Relaxed structures from a DFT study of gaseous SiH2(py); name: dihydrido(pyridine)silicon

They can include metastable forms and fragments. An ion may have rearranged or come apart. Learned potentials proposed many of the starting structures.

The neutral form of SiH2(py) (5 C, 7 H, 1 N and 1 Si atoms, singlet), relaxed in ωB97X-D3(BJ):
14
pbc="F F F"
Si -2.264 -1.617 -0.139
H -2.998 -0.662 0.793
H -2.686 -0.908 -1.419
C 0.093 -0.276 -1.132
C 1.306 0.398 -1.079
C 1.761 0.873 0.151
C 0.98 0.649 1.285
C -0.222 -0.033 1.148
N -0.653 -0.485 -0.038
H -0.318 -0.667 -2.065
H 1.879 0.55 -1.996
H 2.71 1.41 0.225
H 1.291 1.002 2.27
H -0.879 -0.235 1.997

The cation of SiH2(py) (5 C, 7 H, 1 N and 1 Si atoms, charge +1, doublet), relaxed in ωB97X-D3(BJ):
14
pbc="F F F"
Si -2.475 -0.497 0.762
H -2.566 0.174 2.078
H -3.289 0.086 -0.328
C -0.439 -0.131 -1.09
C 0.864 0.043 -1.522
C 1.88 0.172 -0.571
C 1.559 0.12 0.788
C 0.238 -0.058 1.157
N -0.74 -0.178 0.229
H -1.275 -0.232 -1.786
H 1.076 0.079 -2.592
H 2.917 0.311 -0.888
H 2.324 0.219 1.56
H -0.074 -0.107 2.203

The anion of SiH2(py) (5 C, 7 H, 1 N and 1 Si atoms, charge -1, doublet), relaxed in ωB97X-D3(BJ):
14
pbc="F F F"
Si 1.384 -2.332 0.31
H 0.142 -3.147 0.714
H 1.781 -2.032 1.767
C 0.707 0.022 -1.118
C 0.073 1.208 -1.382
C -0.884 1.746 -0.464
C -1.119 0.971 0.709
C -0.457 -0.21 0.922
N 0.474 -0.726 0.024
H 1.442 -0.41 -1.801
H 0.318 1.734 -2.311
H -1.403 2.689 -0.651
H -1.837 1.307 1.466
H -0.62 -0.819 1.813

The neutral form of SiH(py) (5 C, 6 H, 1 N and 1 Si atoms, doublet), relaxed in ωB97X-D3(BJ):
13
pbc="F F F"
Si 0.823 0.352 2.743
H 0.42 1.823 2.739
C 0.476 -1.144 0.48
C 0.119 -1.43 -0.814
C -0.431 -0.431 -1.641
C -0.595 0.849 -1.081
C -0.228 1.098 0.221
N 0.316 0.118 1.04
H 0.906 -1.892 1.149
H 0.271 -2.447 -1.185
H -0.719 -0.642 -2.672
H -1.017 1.669 -1.667
H -0.34 2.076 0.687

The cation of SiH(py) (5 C, 6 H, 1 N and 1 Si atoms, charge +1, singlet), relaxed in ωB97X-D3(BJ):
13
pbc="F F F"
Si 0.838 0.357 2.774
H 0.421 1.808 2.728
C 0.478 -1.131 0.484
C 0.122 -1.437 -0.817
C -0.427 -0.43 -1.617
C -0.605 0.852 -1.088
C -0.23 1.095 0.22
N 0.303 0.115 0.994
H 0.915 -1.87 1.161
H 0.274 -2.449 -1.196
H -0.716 -0.644 -2.65
H -1.03 1.661 -1.686
H -0.342 2.073 0.691

The anion of SiH(py) (5 C, 6 H, 1 N and 1 Si atoms, charge -1, singlet), relaxed in ωB97X-D3(BJ):
13
pbc="F F F"
Si 0.8 -0.722 2.73
H 0.42 0.666 3.28
C 0.443 -1.249 0.013
C 0.103 -1.026 -1.294
C -0.423 0.228 -1.719
C -0.562 1.204 -0.694
C -0.21 0.938 0.604
N 0.306 -0.292 1.02
H 0.847 -2.207 0.351
H 0.247 -1.843 -2.009
H -0.701 0.425 -2.757
H -0.958 2.2 -0.922
H -0.312 1.678 1.398
